Relaxed surfaces of Cs2HgSnSe4 (C2/c)

Miller indices refer to the conventional cell with roughly a = 11.7 Å, b = 11.7 Å, c = 17.1 Å, beta = 100.0°. A slab's termination, or an adsorbate's site, needn't be the most stable one. Unless it was free, the lattice is the bulk crystal's, which may come from another functional.

A (001) slab (8 Cs, 4 Hg, 16 Se and 4 Sn atoms), relaxed in r2SCAN+rVV10:
32
Lattice="8.2448 0 0 0.0529 8.2447 0 0 0 30.7562" pbc="T T F"
Se 7.476 2.172 8.111
Se 7.68 6.357 8.173
Cs 3.097 6.263 8.885
Cs 3.143 2.254 9.052
Sn 7.28 0.157 9.596
Hg 7.163 4.232 9.794
Se 5.173 0.001 10.979
Se 1.096 0.063 11.217
Se 5.005 4.456 11.193
Se 1.172 4.255 11.41
Hg 5.214 2.257 12.489
Sn 1.033 2.153 12.762
Cs 7.195 6.275 13.476
Cs 3.182 6.264 13.668
Se 3.079 1.775 14.187
Se 7.254 1.982 14.247
Se 1.044 6.263 16.509
Se 5.218 6.47 16.569
Cs 5.116 1.981 17.088
Cs 1.103 1.97 17.28
Sn 7.264 6.091 17.994
Hg 3.083 5.987 18.267
Se 7.126 3.99 19.346
Se 7.202 8.182 19.54
Se 3.293 3.788 19.564
Se 3.124 8.243 19.777
Hg 1.135 4.013 20.962
Sn 1.017 8.087 21.161
Cs 5.154 5.991 21.704
Cs 5.201 1.982 21.871
Se 0.617 1.887 22.584
Se 0.822 6.073 22.645

A (110) slab (16 Cs, 8 Hg, 32 Se and 8 Sn atoms), relaxed in r2SCAN+rVV10:
64
Lattice="8.2448 0 0 -2.3145 16.868 0 0 0 32.2428" pbc="T T F"
Se 2.206 12.966 8.069
Hg -0.194 13.158 8.424
Se 5.636 12.621 8.522
Se 6.431 1.806 8.929
Cs 1.995 1.762 9.047
Cs 6.04 6.934 10.319
Cs 1.954 7.044 10.298
Hg 2.061 11.673 10.297
Cs 3.865 15.252 10.421
Se -0.121 9.812 10.532
Sn 6.029 11.189 10.566
Se -0.269 15.61 10.715
Se 3.978 9.759 10.889
Sn 6.091 2.703 11.186
Se 3.96 4.126 11.215
Se -0.051 4.266 11.487
Se 5.986 12.584 12.731
Se 1.964 12.701 12.748
Sn -0.135 14.107 12.675
Se 6.144 1.002 13.041
Cs 2.021 1.599 13.234
Hg 3.986 5.109 13.732
Sn -0.141 5.423 13.823
Se 1.879 6.951 13.843
Se 6.072 6.914 13.947
Cs -0.057 10.059 14.423
Cs 3.983 9.808 14.557
Cs 3.975 14.817 14.86
Se -0.451 15.301 14.895
Hg 5.984 2.317 15.412
Se 0.033 3.723 15.64
Se 3.79 3.59 15.775
Se 2.193 12.154 16.468
Se 5.95 12.021 16.603
Hg 0 13.427 16.83
Se 6.434 0.443 17.347
Cs 2.008 0.927 17.383
Cs 2 5.936 17.686
Cs 6.041 5.685 17.82
Se -0.088 8.83 18.296
Se 4.104 8.793 18.4
Sn 6.125 10.32 18.42
Hg 1.997 10.635 18.511
Cs 3.962 14.145 19.009
Se -0.161 14.742 19.201
Se 4.019 3.043 19.494
Se -0.003 3.16 19.512
Sn 6.118 1.637 19.568
Se 6.034 11.478 20.756
Se 2.023 11.618 21.027
Sn -0.108 13.041 21.056
Se 2.006 5.985 21.354
Se 6.252 0.134 21.528
Sn -0.046 4.555 21.677
Se 6.104 5.932 21.711
Cs 2.119 0.492 21.822
Hg 3.923 4.071 21.946
Cs 4.029 8.7 21.945
Cs -0.057 8.81 21.924
Cs 3.988 13.982 23.196
Se -0.447 13.938 23.314
Se 0.347 3.123 23.721
Hg 6.178 2.586 23.819
Se 3.778 2.778 24.173

A (11-1) slab (16 Cs, 8 Hg, 32 Se and 8 Sn atoms), relaxed in r2SCAN+rVV10:
64
Lattice="8.2448 0 0 -2.2616 17.7365 0 0 0 31.1867" pbc="T T F"
Cs 1.921 0.963 8.013
Se 6.463 0.438 8.177
Se 4.048 3.627 9.198
Se -0.017 3.827 9.366
Cs -0.106 9.866 9.577
Sn 6.142 2.316 9.743
Se 2.126 12.68 9.683
Cs 4.004 9.717 9.817
Se 5.967 12.676 10.193
Hg 0.078 14.039 10.19
Se 1.916 7.176 10.544
Se 6.103 7.218 10.728
Cs 3.934 15.738 10.829
Sn -0.113 5.768 11.037
Se -0.444 16.411 11.028
Hg 4.025 5.407 11.1
Cs 2.089 2.239 12.061
Se 6.192 1.451 12.151
Hg 1.992 12.287 12.292
Sn 6.121 12.098 12.64
Se -0.094 10.726 13.23
Se 0.057 5.016 13.437
Se 4.055 10.829 13.38
Sn -0.139 15.693 13.467
Hg 6.004 3.647 13.623
Se 3.844 5.023 13.649
Se 1.994 14.429 13.89
Se 6.019 14.243 14.059
Cs 1.999 7.931 14.33
Cs 6.052 7.758 14.46
Se -0.415 17.717 14.881
Cs 4.022 17.24 15.072
Cs 2.014 3.26 16.115
Se 6.451 2.783 16.306
Cs -0.016 12.742 16.727
Cs 4.038 12.569 16.856
Se 0.018 6.257 17.128
Se 4.042 6.071 17.297
Se 2.192 15.477 17.538
Hg 0.032 16.853 17.564
Sn 6.175 4.807 17.719
Se 5.979 15.484 17.75
Se 1.981 9.671 17.807
Se 6.13 9.774 17.957
Sn -0.085 8.402 18.547
Hg 4.044 8.213 18.895
Se 2.105 1.313 19.035
Cs 6.209 0.525 19.126
Sn 6.149 14.732 20.149
Hg 2.011 15.093 20.086
Se 6.48 4.089 20.159
Cs 2.102 4.762 20.358
Se -0.067 13.282 20.459
Se 4.12 13.324 20.642
Hg 5.958 6.461 20.997
Se 0.069 7.824 20.994
Sn 2.156 0.447 21.443
Cs 2.032 10.783 21.369
Se 3.91 7.82 21.504
Cs 6.142 10.634 21.61
Se 6.053 16.673 21.821
Se 1.988 16.873 21.989
Se 1.835 2.325 23.009
Cs 6.377 1.801 23.174

A (11-2) slab (16 Cs, 8 Hg, 32 Se and 8 Sn atoms), relaxed in r2SCAN+rVV10 with the first 20 atoms held:
64
Lattice="8.2448 0 0 -2.2087 21.9223 0 0 0 29.8689" pbc="T T F"
Sn 6.097 1.355 12.445
Se -0.109 10.556 12.654
Se 4.073 10.718 12.8
Cs 2.032 2.123 14.534
Se 0.073 5.309 14.477
Cs 2.015 8.392 14.532
Hg 0.012 17.705 14.475
Cs 6.059 8.219 14.606
Se 3.807 5.326 14.753
Se 6.25 1.542 14.948
Se -0.214 20.38 14.921
Se 2.229 16.596 15.116
Cs 4.021 13.53 15.337
Cs -0.022 13.703 15.263
Cs 4.004 19.799 15.335
Hg 6.024 4.218 15.394
Se 5.963 16.613 15.391
Se 1.963 11.204 17.069
Se 6.145 11.367 17.215
Sn -0.061 20.567 17.424
Se -0.422 15.152 8.585
Se 2.124 11.187 8.699
Hg 0.086 12.655 8.654
Cs 3.976 14.298 8.868
Se 5.976 11.319 9.133
Cs -0.114 8.454 9.449
Cs 3.965 8.429 9.814
Se 1.893 6.06 10.991
Sn -0.155 15.323 11.114
Se 6.064 6.227 11.209
Se 4.012 2.262 11.345
Se -0.082 2.514 11.345
Hg 1.977 11.714 11.294
Cs -0.292 21.24 11.38
Sn 6.116 11.652 11.623
Se -0.464 17.699 11.714
Se 4.202 20.907 11.773
Sn -0.147 4.977 12.002
Se 1.984 14.304 11.996
Se 6.008 14.159 12.195
Cs 4.015 17.464 12.195
Hg 3.982 4.688 12.252
Hg 2.054 17.234 17.617
Cs 2.021 4.458 17.674
Se 0.028 7.764 17.674
Se 4.052 7.618 17.873
Sn 6.183 16.945 17.866
Se 1.834 1.016 18.096
Se 6.5 4.224 18.155
Sn -0.08 10.271 18.246
Cs 6.328 0.683 18.489
Se 6.118 19.408 18.524
Se 2.024 19.66 18.524
Hg 4.059 10.208 18.575
Se -0.028 15.695 18.66
Sn 6.191 6.6 18.755
Se 4.143 15.862 18.878
Cs 2.071 13.494 20.055
Cs 6.15 13.468 20.42
Se 0.061 10.603 20.736
Cs 2.06 7.625 21.001
Hg 5.95 9.267 21.215
Se 3.912 10.735 21.17
Se 6.458 6.77 21.284

A (021) slab (16 Cs, 8 Hg, 32 Se and 8 Sn atoms), relaxed in r2SCAN+rVV10 with the first 26 atoms held:
64
Lattice="11.6973 0 0 2.5859 17.6921 0 0 0 29.4668" pbc="T T F"
Se 1.989 4.996 12.583
Se 8.077 5.308 12.691
Sn 4.828 15.454 13.119
Se 12.481 10.636 13.229
Cs 6.412 11.353 13.242
Cs 10.89 7.469 13.524
Se 4.921 8.001 13.609
Hg 6.444 3.432 13.745
Se 9.25 13.636 13.679
Se 3.402 13.498 14.074
Se 8.264 1.425 14.28
Hg 3.621 5.813 14.573
Cs 2.195 1.995 14.714
Cs 12.088 15.697 14.753
Hg 10.662 11.879 14.894
Se 6.02 16.267 15.187
Se 10.882 4.194 15.393
Hg 7.839 14.26 15.722
Se 5.033 4.056 15.788
Se 9.362 9.691 15.858
Cs 3.393 10.223 15.943
Cs 7.871 6.34 16.224
Se 1.802 7.056 16.238
Sn 9.455 2.238 16.348
Se 6.206 12.384 16.775
Se 12.294 12.696 16.884
Se 3.182 15.665 7.957
Se 2.015 3.465 9.017
Hg 3.688 13.56 9.149
Cs 3.288 0.242 9.171
Se 5.144 5.995 9.897
Hg 2.599 16.207 10.36
Se 3.645 11.465 10.475
Cs 9.773 11.776 10.731
Sn 3.582 4.121 10.8
Cs 2.469 8.108 10.826
Se 7.989 8.892 11.018
Se 12.284 14.328 11.104
Se 6.095 14.768 11.117
Cs 10.801 3.096 11.466
Se 4.925 2.216 11.824
Sn 6.514 7.079 11.821
Sn 2.001 12.55 12.139
Cs 8.781 16.782 12.491
Se 3.118 17.337 12.565
Se 11.165 0.355 16.902
Cs 5.502 0.91 16.975
Sn 12.282 5.142 17.328
Sn 7.77 10.614 17.646
Se 9.358 15.476 17.643
Cs 3.482 14.596 18.001
Se 8.188 2.924 18.35
Se 1.999 3.365 18.362
Se 6.294 8.801 18.449
Cs 11.815 9.584 18.641
Cs 4.51 5.916 18.735
Sn 10.701 13.571 18.667
Se 10.639 6.227 18.992
Hg 11.684 1.485 19.106
Se 9.139 11.697 19.57
Hg 10.596 4.132 20.317
Cs 10.995 17.45 20.296
Se 12.268 14.227 20.45
Se 11.101 2.027 21.51

A (021) slab (24 Cs, 12 Hg, 48 Se and 12 Sn atoms), relaxed in r2SCAN+rVV10 with the first 26 atoms held:
96
Lattice="11.6973 0 0 2.5859 17.6921 0 0 0 34.9556" pbc="T T F"
Se 10.882 4.194 15.393
Hg 7.839 14.26 15.722
Se 5.033 4.056 15.788
Se 9.362 9.691 15.858
Cs 3.393 10.223 15.943
Cs 7.871 6.34 16.224
Se 1.802 7.056 16.238
Sn 9.455 2.238 16.348
Se 6.206 12.384 16.775
Se 12.294 12.696 16.884
Se 10.993 0.406 17.12
Cs 5.024 0.876 17.384
Sn 12.308 5.135 17.355
Sn 7.824 10.649 17.6
Cs 3.41 14.908 17.572
Se 9.139 15.378 17.836
Se 7.838 3.087 18.072
Se 2.228 3.399 18.18
Sn 10.677 13.545 18.608
Se 6.632 8.727 18.718
Cs 12.261 9.444 18.731
Cs 5.042 5.56 19.013
Se 10.77 6.093 19.098
Hg 0.596 1.523 19.234
Se 3.402 11.727 19.168
Se 9.25 11.59 19.563
Se 3.025 15.966 8.065
Cs 3.351 0.398 9.035
Se 1.95 3.569 9.069
Hg 3.559 13.823 9.198
Se 5.19 5.981 9.981
Se 3.608 11.663 10.423
Hg 2.586 16.502 10.479
Cs 9.913 11.73 10.681
Sn 3.487 4.221 10.88
Cs 2.68 8.268 10.951
Se 8.121 8.809 11.054
Se 5.943 14.981 11.113
Se 12.288 14.434 11.172
Cs 10.859 3.081 11.534
Se 4.772 2.251 11.858
Sn 6.659 6.983 11.876
Sn 2.001 12.655 12.182
Cs 8.719 16.846 12.55
Se 1.933 5.215 12.653
Se 8.168 5.152 12.752
Se 2.933 17.4 12.8
Cs 6.457 11.342 13.144
Se 12.493 10.68 13.165
Sn 4.727 15.567 13.178
Cs 10.815 7.492 13.466
Se 9.222 13.601 13.629
Hg 6.407 3.414 13.694
Se 5.156 7.968 13.71
Se 3.435 13.527 14.148
Se 8.24 1.377 14.322
Hg 3.687 5.873 14.568
Cs 2.21 2.167 14.687
Cs 11.965 15.667 14.821
Hg 10.61 11.887 14.97
Se 6.037 16.328 15.182
Se 4.984 17.147 19.774
Hg 9.522 3.897 19.986
Cs 8.167 0.117 20.135
Cs 6.225 13.616 20.268
Hg 4.748 9.91 20.388
Se 11.892 14.406 20.634
Se 4.999 2.256 20.807
Se 3.279 7.816 21.246
Se 10.909 2.182 21.327
Hg 2.028 12.369 21.262
Cs 9.317 8.291 21.49
Sn 3.707 0.216 21.778
Cs 1.978 4.441 21.811
Se 7.638 5.104 21.791
Se 11.964 10.631 22.203
Se 8.087 16.076 22.155
Se 6.501 10.568 22.303
Cs 13.998 16.629 22.405
Sn 6.434 3.129 22.773
Sn 1.776 8.8 23.079
Se 3.663 13.532 23.098
Cs 9.273 12.702 23.421
Se 2.492 0.802 23.843
Se 7.844 1.349 23.784
Se 12.011 6.974 23.902
Cs 5.755 7.515 24.005
Sn 4.947 11.562 24.075
Cs 10.219 4.053 24.275
Se 4.826 4.121 24.532
Hg 8.435 16.973 24.476
Se 3.245 9.802 24.975
Hg 4.876 1.96 25.758
Se 6.485 12.214 25.886
Cs 5.083 15.385 25.92
Se 7.996 17.51 26.89

A (011) slab (24 Cs, 12 Hg, 48 Se and 12 Sn atoms), relaxed in r2SCAN+rVV10 with the first 66 atoms held:
96
Lattice="11.6973 0 0 -3.2627 20.3549 0 0 0 34.911" pbc="T T F"
Se 0.704 0.253 12.662
Se 5.144 3.065 12.707
Sn -1.02 18.635 12.912
Se 3.402 16.733 12.961
Cs 10.873 3.447 13.088
Se -2.447 16.495 13.304
Cs 2.022 9.021 13.445
Se 7.651 9.707 13.651
Hg 4.813 14.714 13.657
Se 3.513 12.347 13.995
Sn 6.46 7.556 14.209
Cs 9.241 12.836 14.22
Se 1.989 5.391 14.347
Se 8.077 5.662 14.535
Cs 6.24 18.429 14.551
Se 8.264 1.494 15.017
Hg 6.444 3.572 15.044
Hg 1.99 16.783 15.096
Se 0.171 18.86 15.123
Cs 2.195 1.926 15.589
Se 0.358 14.693 15.605
Se 6.446 14.964 15.794
Cs -0.807 7.518 15.92
Sn 1.975 12.799 15.932
Se 4.921 8.008 16.145
Hg 3.621 5.641 16.483
Se 0.783 10.648 16.49
Cs 6.412 11.334 16.696
Se 10.882 3.86 16.836
Cs -2.438 16.908 17.052
Sn 9.455 1.72 17.228
Se 5.033 3.622 17.179
Se 3.29 17.29 17.433
Se 7.73 20.102 17.478
Se 9.25 13.415 17.732
Sn 4.828 15.317 17.683
Cs 5.024 0.129 17.859
Se 3.402 13.176 18.075
Cs 7.871 5.703 18.215
Se 1.802 6.389 18.421
Hg -1.036 11.396 18.428
Se 9.362 9.028 18.766
Sn 0.611 4.237 18.979
Cs 3.393 9.518 18.991
Se 7.838 2.073 19.117
Se 2.228 2.344 19.306
Cs 0.391 15.11 19.322
Hg 0.596 0.253 19.815
Se -0.848 18.531 19.788
Hg 7.839 13.465 19.867
Se 6.02 15.542 19.894
Se 6.206 11.375 20.376
Cs 4.781 18.963 20.36
Se 0.597 11.646 20.564
Cs 5.042 4.2 20.691
Sn 7.824 9.481 20.702
Se 10.77 4.69 20.916
Hg 9.47 2.323 21.254
Se 6.632 7.33 21.26
Cs 0.563 8.016 21.466
Se 5.033 0.542 21.607
Cs 3.41 13.59 21.823
Se 10.882 0.303 21.95
Sn 0.344 18.757 21.999
Se 9.139 13.971 22.204
Se 1.882 16.784 22.249
Se -2.468 19.984 8.012
Hg -1.897 17.675 8.7
Se -2.241 15.29 9.355
Cs 3.135 1.59 9.932
Hg 8.188 19.686 10.35
Se 1.953 4.848 10.502
Se 6.269 17.936 10.798
Se 0.349 18.374 10.869
Cs 5.545 10.642 11.126
Sn 7.815 15.993 11.191
Se 6.674 13.867 11.826
Cs 0.719 14.904 11.808
Se 4.98 7.186 12.093
Sn 3.541 5.019 12.365
Cs 2.929 20.107 12.671
Cs 8.092 17.285 22.24
Sn -0.955 12.018 22.546
Se 9.303 9.851 22.818
Cs 1.867 2.133 23.103
Se 7.61 3.17 23.085
Sn 6.469 1.043 23.72
Cs 8.738 6.395 23.785
Se -1.026 19.018 24.042
Se 4.751 19.455 24.113
Se 0.633 12.189 24.409
Hg 2.832 17.706 24.561
Cs -0.549 15.447 24.979
Se 4.826 1.747 25.556
Hg 1.221 19.717 26.211
Se 1.791 17.407 26.899

A (011) slab (40 Cs, 20 Hg, 80 Se and 20 Sn atoms), relaxed in r2SCAN+rVV10 with the first 66 atoms held:
160
Lattice="11.6973 0 0 -3.2627 20.3549 0 0 0 44.4525" pbc="T T F"
Se 3.29 17.29 17.433
Se 7.73 20.102 17.478
Se 9.25 13.415 17.732
Sn 4.828 15.317 17.683
Cs 5.024 0.129 17.859
Se 3.402 13.176 18.075
Cs 7.871 5.703 18.215
Se 1.802 6.389 18.421
Hg -1.036 11.396 18.428
Se 9.362 9.028 18.766
Sn 0.611 4.237 18.979
Cs 3.393 9.518 18.991
Se 7.838 2.073 19.117
Se 2.228 2.344 19.306
Cs 0.391 15.11 19.322
Hg 0.596 0.253 19.815
Se -0.848 18.531 19.788
Hg 7.839 13.465 19.867
Se 6.02 15.542 19.894
Se 6.206 11.375 20.376
Cs 4.781 18.963 20.36
Se 0.597 11.646 20.564
Cs 5.042 4.2 20.691
Sn 7.824 9.481 20.702
Se 10.77 4.69 20.916
Hg 9.47 2.323 21.254
Se 6.632 7.33 21.26
Cs 0.563 8.016 21.466
Se 5.033 0.542 21.607
Cs 3.41 13.59 21.823
Se 10.882 0.303 21.95
Sn 0.344 18.757 21.999
Se 9.139 13.971 22.204
Se 1.882 16.784 22.249
Se 3.402 10.097 22.502
Sn -1.02 11.999 22.453
Cs 7.61 17.165 22.629
Se 9.25 9.858 22.846
Cs 2.022 2.384 22.986
Se 7.651 3.071 23.192
Hg 4.813 8.078 23.198
Se 3.513 5.71 23.537
Sn 6.46 0.919 23.75
Cs 9.241 6.2 23.762
Se -1.274 19.109 23.888
Cs 6.24 11.792 24.093
Se 4.814 19.38 24.077
Hg 1.99 10.147 24.638
Se 5.001 15.213 24.559
Hg 3.182 17.29 24.586
Se 0.171 12.224 24.664
Se 0.358 8.057 25.147
Cs -1.068 15.645 25.13
Se 6.446 8.328 25.335
Cs 10.89 0.882 25.461
Sn 1.975 6.163 25.473
Se 4.921 1.372 25.686
Se 0.783 4.012 26.031
Hg 0.359 19.359 26.025
Cs 6.412 4.698 26.237
Se 7.619 17.579 26.378
Cs 9.259 10.272 26.594
Se 1.77 17.34 26.721
Sn 6.192 15.438 26.77
Se 3.29 10.653 26.975
Se 7.73 13.466 27.019
Se -2.67 19.992 8.056
Hg -2.079 17.668 8.655
Se -2.187 15.28 9.355
Cs 2.938 1.668 9.955
Hg 8.179 19.707 10.472
Se 1.885 4.996 10.574
Se 6.343 17.792 10.805
Se 0.251 18.488 10.833
Cs 5.771 10.538 11.309
Sn 7.923 15.913 11.269
Cs 0.794 14.98 11.725
Se 6.857 13.76 11.96
Se 5.074 7.069 12.156
Sn 3.4 5.054 12.501
Cs 2.905 20.108 12.656
Se 0.507 0.228 12.819
Se 4.78 2.96 12.88
Cs 10.808 3.709 12.855
Se 3.543 16.73 12.893
Sn -1.052 18.655 12.92
Se -2.333 16.433 13.375
Hg 4.908 14.697 13.639
Se 8 9.476 13.811
Cs 2.554 8.884 13.946
Se 3.54 12.334 13.919
Sn 6.599 7.449 14.231
Cs 9.481 12.655 14.328
Se 1.88 5.475 14.508
Se 8.147 5.49 14.516
Cs 6.284 18.402 14.546
Se 8.266 1.442 14.997
Hg 6.406 3.51 14.994
Hg 2.138 16.803 15.033
Se 0.238 18.894 15.075
Se 0.451 14.727 15.497
Cs 2.162 1.977 15.611
Se 6.464 14.933 15.825
Cs -0.932 7.552 15.879
Sn 2.031 12.817 15.891
Se 5.157 7.87 16.289
Se 0.756 10.695 16.425
Hg 3.636 5.603 16.52
Cs 6.472 11.275 16.679
Se 10.874 3.86 16.833
Cs -2.413 16.92 17.047
Sn 9.448 1.721 17.213
Se 5.06 3.592 17.192
Sn 4.835 8.679 27.24
Se 9.223 6.808 27.261
Cs 1.737 13.835 27.405
Se 3.409 6.54 27.619
Cs 4.549 19.481 27.774
Hg 10.647 4.797 27.933
Se -1.432 20.06 28.028
Se 9.126 2.53 28.163
Cs 3.518 2.849 28.573
Se 4.556 15.822 28.627
Sn -2.708 17.939 28.561
Cs 0.424 8.423 28.842
Se -1.128 16.028 28.956
Se -0.914 11.861 29.378
Hg 8.883 13.952 29.419
Hg 7.877 6.891 29.458
Se 6.017 8.958 29.455
Se 0.706 4.925 29.945
Se 6.137 4.91 29.936
Cs 4.737 12.353 29.907
Cs 1.539 18.1 30.124
Sn 7.684 2.951 30.222
Cs 0.032 1.516 30.507
Se 7.481 18.421 30.533
Se 6.283 0.925 30.642
Hg 6.113 16.058 30.813
Se 1.656 14.322 31.078
Sn 0.375 12.1 31.532
Cs 3.476 6.692 31.598
Se 9.504 7.44 31.572
Se 2.079 10.172 31.634
Se 7.478 14.025 31.559
Cs 8.115 10.647 31.797
Sn -0.814 5.346 31.952
Se 9.209 3.331 32.297
Se 4.164 16.996 32.492
Cs -1.471 15.776 32.727
Cs 5.249 20.217 33.144
Sn 3.097 14.842 33.183
Se -0.927 12.267 33.62
Se 4.678 12.964 33.648
Se 0.701 5.404 33.878
Hg 2.842 11.049 33.981
Cs -0.352 8.732 34.498
Se 1.511 15.475 35.098
Hg 1.402 13.088 35.797
Se 1.993 10.763 36.397
